Relaxed structures: Ti3SiC2 on CdSe(000-1)

The contact is strained to fit the semiconductor's face, in one or more orientations, and the learned potential PET-MAD chose the terminations. DFT then relaxed each cell, with the semiconductor's middle held.

A periodic cell with two interfaces (C52Cd51Se57Si13Ti78), relaxed in r2SCAN:
251
Lattice="8.6923 7.5277 0 -10.8653 3.7639 0 -3.3947 -1.7956 41.3524" pbc="T T T"
Cd -2.173 1.255 1.332
Cd -8.692 5.019 1.332
Cd -4.346 5.019 1.332
Cd 0 5.019 1.332
Cd 4.346 5.019 1.332
Cd -2.173 8.782 1.332
Cd 2.173 8.782 1.332
Se -10.865 3.764 2.212
Se -6.519 3.764 2.212
Se -2.173 3.764 2.212
Se 2.173 3.764 2.212
Se -4.346 7.528 2.212
Se 0 7.528 2.212
Se 4.346 7.528 2.212
Cd -10.865 3.764 4.877
Cd -6.519 3.764 4.877
Cd -2.173 3.764 4.877
Cd 2.173 3.764 4.877
Cd -4.346 7.528 4.877
Cd 0 7.528 4.877
Cd 4.346 7.528 4.877
Se -2.173 1.255 5.757
Se -8.692 5.019 5.757
Se -4.346 5.019 5.757
Se 0 5.019 5.757
Se 4.346 5.019 5.757
Se -2.173 8.782 5.757
Se 2.173 8.782 5.757
Cd -2.083 1.162 8.358
Cd -8.774 4.994 8.436
Cd -0.051 5.104 8.443
Cd 2.098 8.762 8.4
Cd -2.246 8.885 8.366
Cd -4.282 4.883 8.49
Cd 4.363 5.043 8.513
Se -2.059 3.624 9.335
Se -6.555 3.717 9.3
Se 2.124 3.804 9.274
Se -4.313 7.454 9.277
Se -0.116 7.642 9.32
Se 4.349 7.622 9.277
Se -10.861 3.757 9.358
Cd -4.101 0.77 11.848
Cd -1.336 2.637 11.81
Cd -0.805 8.662 11.8
Cd -6.752 3.024 11.864
Cd 1.726 3.933 11.88
Cd -3.91 7.394 11.885
Se -3.978 4.101 12.402
Se -9.449 4.553 12.412
Se 4.383 5.363 12.428
Se -1.123 5.685 12.395
Se -6.587 5.982 12.421
Se 7.228 6.827 12.409
Se 1.786 7.237 12.393
Ti 0.587 2.387 14.242
Ti -10.476 3.002 14.191
Ti -2.118 4.161 14.237
Ti -7.669 4.458 14.249
Ti 0.703 5.61 14.213
Ti -4.819 5.808 14.244
Ti -1.958 7.286 14.246
Ti -4.613 9.088 14.241
Ti -2.267 0.906 14.254
Ti -4.898 2.687 14.266
Ti 3.476 3.845 14.26
Ti 3.534 6.984 14.259
Ti 0.955 8.77 14.253
C -0.431 0.845 15.274
C -5.961 1.137 15.299
C -3.113 2.577 15.292
C -8.623 2.88 15.281
C -0.265 4.04 15.277
C -5.77 4.308 15.303
C 2.575 5.49 15.304
C -2.932 5.768 15.293
C -8.472 6.059 15.302
C 5.43 6.929 15.3
C -0.102 7.229 15.272
C -5.619 7.497 15.311
C -2.772 8.95 15.279
Ti -4.109 1.036 16.578
Ti -1.266 2.497 16.561
Ti -6.787 2.786 16.57
Ti 1.57 3.945 16.561
Ti -3.936 4.226 16.586
Ti -9.464 4.508 16.575
Ti 4.417 5.379 16.589
Ti -1.096 5.67 16.574
Ti -6.617 5.961 16.589
Ti 7.264 6.822 16.576
Ti 1.737 7.116 16.583
Ti -3.781 7.408 16.564
Ti -0.941 8.868 16.55
C -2.269 0.943 17.83
C 0.568 2.391 17.828
C -4.947 2.677 17.834
C -10.463 2.97 17.821
C 3.41 3.837 17.837
C -2.104 4.127 17.83
C -7.621 4.417 17.829
C 0.735 5.58 17.828
C -4.777 5.863 17.833
C 3.58 7.023 17.834
C -1.938 7.315 17.827
C 0.9 8.762 17.829
C -4.611 9.048 17.83
Ti -0.435 0.846 18.899
Ti -5.95 1.138 18.904
Ti -3.103 2.581 18.9
Ti -8.627 2.873 18.898
Ti -0.263 4.032 18.893
Ti -5.782 4.317 18.905
Ti 2.575 5.479 18.905
Ti -2.939 5.768 18.9
Ti -8.461 6.058 18.898
Ti 5.418 6.927 18.905
Ti -0.104 7.221 18.902
Ti -5.611 7.501 18.907
Ti -2.775 8.949 18.894
Si -4.119 1.053 20.89
Si -1.258 2.504 20.888
Si -6.797 2.787 20.893
Si -12.295 3.069 20.893
Si 1.569 3.951 20.892
Si -3.935 4.218 20.894
Si -9.467 4.522 20.893
Si 4.439 5.383 20.893
Si -1.1 5.675 20.888
Si -6.63 5.947 20.892
Si 1.722 7.129 20.891
Si -3.775 7.422 20.894
Si -0.946 8.886 20.89
Ti -0.43 0.844 22.896
Ti -5.954 1.139 22.892
Ti -3.105 2.582 22.89
Ti -8.63 2.871 22.898
Ti -0.26 4.03 22.888
Ti -5.788 4.315 22.898
Ti 2.573 5.477 22.889
Ti -2.946 5.763 22.885
Ti -8.459 6.052 22.896
Ti 5.42 6.928 22.894
Ti -0.102 7.219 22.886
Ti -5.623 7.498 22.891
Ti -2.78 8.953 22.9
C -2.104 4.124 23.949
C 0.738 5.573 23.946
C -4.787 5.862 23.948
C -1.938 7.314 23.949
C -4.612 9.048 23.95
C -2.27 0.944 23.957
C -7.791 1.231 23.958
C 0.572 2.39 23.962
C -4.949 2.679 23.954
C -10.463 2.971 23.968
C 3.411 3.834 23.958
C -7.626 4.412 23.968
C 3.58 7.024 23.952
Ti -4.105 1.043 25.201
Ti -1.257 2.49 25.207
Ti -6.8 2.781 25.224
Ti -12.288 3.085 25.223
Ti 1.585 3.913 25.217
Ti -3.955 4.215 25.217
Ti -9.451 4.504 25.233
Ti 4.405 5.38 25.201
Ti -1.104 5.677 25.199
Ti -6.635 5.944 25.227
Ti 1.751 7.135 25.205
Ti -3.789 7.402 25.207
Ti -0.939 8.859 25.217
C -2.956 5.768 26.422
C -3.263 -0.594 26.493
C -0.426 0.857 26.512
C -5.946 1.133 26.499
C -3.101 2.607 26.5
C -8.635 2.857 26.513
C -0.262 4.052 26.493
C -5.778 4.31 26.516
C 2.567 5.477 26.497
C -8.453 6.05 26.515
C -0.112 7.199 26.499
C -5.613 7.505 26.498
C -2.783 8.942 26.516
Ti -2.285 1.037 27.547
Ti -5.001 2.588 27.535
Ti -2.089 4.158 27.496
Ti 0.79 5.578 27.453
Ti -4.803 5.854 27.508
Ti 3.634 7.013 27.544
Ti -1.951 7.303 27.504
Ti -4.65 9.097 27.482
Ti -7.825 1.244 27.554
Ti 0.56 2.358 27.56
Ti -10.442 2.961 27.57
Ti 3.457 3.825 27.562
Ti -7.628 4.406 27.619
Se -4.047 1.072 29.398
Se -6.72 2.655 29.39
Se -1.262 2.738 29.395
Se -9.525 4.54 29.417
Se 4.531 5.378 29.404
Se -3.033 5.756 29.352
Se -6.552 5.932 29.379
Se -1.054 8.661 29.411
Cd -12.285 3.119 29.804
Cd 1.487 4.028 29.799
Cd 1.693 7.044 29.758
Cd -5.488 1.998 31.845
Cd -7.656 5.578 31.878
Cd -9.794 1.905 32.03
Cd 0.851 5.679 32.036
Cd -3.375 5.758 31.983
Cd -1.228 2.075 32.054
Cd 5.046 5.625 32.109
Se -12.144 3.179 32.611
Se 1.05 3.109 32.906
Se -7.69 3.168 32.939
Se -3.415 3.26 32.914
Se -5.565 6.925 32.941
Se -1.253 6.971 32.99
Se 3.054 7.078 32.952
Cd -5.568 -0.541 35.596
Cd -12.087 3.223 35.596
Cd -7.741 3.223 35.596
Cd -3.395 3.223 35.596
Cd 0.951 3.223 35.596
Cd -5.568 6.987 35.596
Cd -1.222 6.987 35.596
Se -9.914 1.968 36.476
Se -5.568 1.968 36.476
Se -1.222 1.968 36.476
Se -7.741 5.732 36.476
Se -3.395 5.732 36.476
Se 0.951 5.732 36.476
Se 5.298 5.732 36.476
Cd -9.914 1.968 39.14
Cd -5.568 1.968 39.14
Cd -1.222 1.968 39.14
Cd -7.741 5.732 39.14
Cd -3.395 5.732 39.14
Cd 0.951 5.732 39.14
Cd 5.298 5.732 39.14
Se -5.568 -0.541 40.02
Se -12.087 3.223 40.02
Se -7.741 3.223 40.02
Se -3.395 3.223 40.02
Se 0.951 3.223 40.02
Se -5.568 6.987 40.02
Se -1.222 6.987 40.02

A periodic cell with two interfaces (C52Cd51Se58Si13Ti78), relaxed in r2SCAN:
252
Lattice="8.6923 7.5277 0 -10.8653 3.7639 0 -2.2504 2.6201 41.5182" pbc="T T T"
Cd -2.173 1.255 1.332
Cd -8.692 5.019 1.332
Cd -4.346 5.019 1.332
Cd 0 5.019 1.332
Cd 4.346 5.019 1.332
Cd -2.173 8.782 1.332
Cd 2.173 8.782 1.332
Se -6.519 3.764 2.212
Se -2.173 3.764 2.212
Se 2.173 3.764 2.212
Se -4.346 7.528 2.212
Se 0 7.528 2.212
Se 4.346 7.528 2.212
Se -2.173 11.292 2.212
Cd -6.519 3.764 4.877
Cd -2.173 3.764 4.877
Cd 2.173 3.764 4.877
Cd -4.346 7.528 4.877
Cd 0 7.528 4.877
Cd 4.346 7.528 4.877
Cd -2.173 11.292 4.877
Se -2.173 1.255 5.757
Se -8.692 5.019 5.757
Se -4.346 5.019 5.757
Se 0 5.019 5.757
Se 4.346 5.019 5.757
Se -2.173 8.782 5.757
Se 2.173 8.782 5.757
Cd -4.667 4.971 8.308
Cd -8.842 5.003 8.383
Cd 0.001 4.983 8.402
Cd 4.272 4.98 8.434
Cd -2.193 8.727 8.393
Cd 2.12 8.823 8.466
Cd 6.522 8.643 8.553
Se -2.294 3.777 8.972
Se -4.348 7.454 9.208
Se 2.123 3.745 9.421
Se -6.726 3.836 9.434
Se -0.002 7.472 9.434
Se 4.26 7.471 9.377
Se -2.128 11.146 9.428
Cd -2.789 5.745 10.662
Cd -1.094 10.357 11.938
Cd 1.983 4.431 12.033
Cd -7.382 4.939 11.963
Cd 3.883 7.054 12.016
Cd 0.685 7.2 12.049
Se 0.354 1.824 12.551
Se -3.088 2.01 12.598
Se -1.069 4.69 12.61
Se -4.495 4.942 12.617
Se -2.38 7.634 12.596
Se -5.959 7.855 12.553
Se 2.294 9.684 12.566
Se -3.95 10.449 12.605
Ti 0.28 3.571 14.427
Ti -2.89 3.862 14.359
Ti -6.067 4.122 14.427
Ti -9.26 4.501 14.43
Ti -1.073 6.477 14.434
Ti -4.246 6.759 14.374
Ti 7.123 8.512 14.362
Ti 3.972 8.835 14.416
Ti -2.432 9.38 14.418
Ti -5.541 9.646 14.416
Ti 2.127 6.197 14.457
Ti -7.376 7.084 14.459
Ti 0.795 9.107 14.452
C -1.369 2.824 15.468
C -4.567 3.098 15.472
C -7.743 3.376 15.472
C 3.617 5.124 15.478
C 0.476 5.431 15.466
C -2.726 5.721 15.464
C -5.909 6 15.47
C -9.073 6.275 15.486
C 5.47 7.743 15.47
C 2.273 8.018 15.473
C -0.899 8.331 15.479
C -4.068 8.618 15.471
C -2.206 11.228 15.464
Ti -3.05 2.051 16.743
Ti -1.234 4.649 16.749
Ti -4.39 4.94 16.743
Ti 3.806 6.976 16.749
Ti 0.608 7.255 16.749
Ti -2.569 7.546 16.748
Ti -0.735 10.151 16.742
Ti 1.954 4.355 16.758
Ti -7.562 5.218 16.756
Ti -10.761 5.52 16.755
Ti -5.72 7.83 16.766
Ti 2.46 9.856 16.767
Ti -3.896 10.457 16.752
C 0.284 3.586 18.007
C -2.889 3.879 18.009
C -6.069 4.165 18.011
C -9.243 4.452 18.008
C 2.124 6.196 18.013
C -1.057 6.483 18.003
C -4.229 6.772 18.013
C -7.405 7.062 18.02
C 7.141 8.511 18.008
C 3.962 8.797 18.006
C 0.785 9.086 18.008
C -2.394 9.382 18.006
C -5.566 9.669 18.006
Ti -1.383 2.819 19.086
Ti -4.561 3.102 19.079
Ti 0.449 5.424 19.07
Ti -2.725 5.713 19.084
Ti -5.9 5.996 19.085
Ti -9.074 6.29 19.083
Ti 5.468 7.74 19.074
Ti 2.29 8.021 19.082
Ti -0.886 8.317 19.076
Ti -4.057 8.609 19.084
Ti -7.236 8.897 19.083
Ti 0.952 10.915 19.078
Ti -2.221 11.211 19.087
Si -3.069 2.028 21.068
Si 1.918 4.383 21.071
Si -1.182 4.663 21.072
Si -4.413 4.947 21.065
Si -7.605 5.182 21.07
Si -10.721 5.515 21.07
Si 3.821 6.98 21.07
Si 0.594 7.262 21.072
Si -2.549 7.552 21.068
Si -5.727 7.859 21.067
Si 2.471 9.833 21.071
Si -0.694 10.152 21.075
Si -3.9 10.446 21.07
Ti -1.382 2.818 23.066
Ti -4.564 3.096 23.068
Ti 0.458 5.432 23.085
Ti -2.719 5.708 23.058
Ti -5.907 6.001 23.056
Ti -9.075 6.29 23.071
Ti 5.469 7.739 23.077
Ti 2.29 8.028 23.081
Ti -0.881 8.315 23.082
Ti -4.061 8.614 23.065
Ti -7.239 8.909 23.066
Ti 0.954 10.912 23.083
Ti -2.221 11.209 23.069
C 0.288 3.587 24.138
C -2.888 3.879 24.12
C -6.071 4.155 24.123
C -9.245 4.449 24.138
C 2.13 6.199 24.146
C -1.049 6.485 24.138
C -4.23 6.772 24.112
C -7.411 7.066 24.117
C -2.393 9.383 24.135
C -5.568 9.673 24.132
C -3.724 12.275 24.133
C 3.962 8.803 24.151
C 0.785 9.085 24.154
Ti -1.195 4.649 25.38
Ti -4.405 4.935 25.372
Ti -7.585 5.215 25.399
Ti -10.745 5.513 25.383
Ti 3.79 6.994 25.403
Ti 0.629 7.26 25.423
Ti -2.566 7.547 25.376
Ti -5.742 7.844 25.375
Ti -8.905 8.131 25.387
Ti 5.623 9.564 25.39
Ti 2.464 9.848 25.412
Ti -0.727 10.137 25.398
Ti -3.882 10.453 25.398
C -2.733 5.714 26.647
C -5.917 5.992 26.586
C -1.378 2.826 26.664
C -4.558 3.127 26.69
C 0.46 5.427 26.693
C -9.058 6.276 26.679
C 5.471 7.745 26.698
C 2.3 8.035 26.715
C -0.906 8.307 26.68
C -4.086 8.6 26.672
C -7.22 8.901 26.676
C 0.947 10.92 26.696
C -2.232 11.206 26.702
Ti -4.261 6.764 27.649
Ti 0.369 3.563 27.72
Ti -2.837 3.862 27.656
Ti -6.068 4.173 27.688
Ti 2.169 6.163 27.736
Ti -1.108 6.478 27.675
Ti -7.396 7.063 27.678
Ti 0.782 9.13 27.746
Ti -2.4 9.293 27.74
Ti -5.561 9.739 27.674
Ti -0.655 11.921 27.736
Ti -3.716 12.363 27.735
Ti 3.964 8.84 27.805
Se -2.768 7.368 29.548
Se -10.683 5.497 29.594
Se -5.891 5.983 29.563
Se 3.922 6.897 29.598
Se -8.83 8.051 29.555
Se 5.694 9.848 29.594
Se 2.406 9.973 29.556
Se -0.813 10.081 29.606
Cd -1.047 4.765 30.002
Cd 0.657 7.281 29.975
Cd -3.94 10.556 30.023
Cd -8.848 6.514 31.934
Cd -4.561 6.446 31.956
Cd 2.205 10.21 32.236
Cd -2.369 2.445 32.269
Cd -0.265 6.233 32.336
Cd -1.797 10 32.278
Cd -6.756 10.162 32.293
Se -4.309 11.174 32.88
Se -0.176 3.671 33.144
Se -4.359 3.978 33.081
Se -6.687 7.656 33.066
Se 1.985 7.7 33.128
Se 0.091 11.584 33.079
Se -2.412 7.624 33.154
Cd -4.423 3.875 35.762
Cd -0.077 3.875 35.762
Cd -6.596 7.639 35.762
Cd -2.25 7.639 35.762
Cd 2.096 7.639 35.762
Cd -4.423 11.402 35.762
Cd -0.077 11.402 35.762
Se -2.25 2.62 36.641
Se -8.77 6.384 36.641
Se -4.423 6.384 36.641
Se -0.077 6.384 36.641
Se -6.596 10.148 36.641
Se -2.25 10.148 36.641
Se 2.096 10.148 36.641
Cd -2.25 2.62 39.306
Cd -8.77 6.384 39.306
Cd -4.423 6.384 39.306
Cd -0.077 6.384 39.306
Cd -6.596 10.148 39.306
Cd -2.25 10.148 39.306
Cd 2.096 10.148 39.306
Se -4.423 3.875 40.186
Se -10.943 7.639 40.186
Se -6.596 7.639 40.186
Se -2.25 7.639 40.186
Se 2.096 7.639 40.186
Se -4.423 11.402 40.186
Se -0.077 11.402 40.186
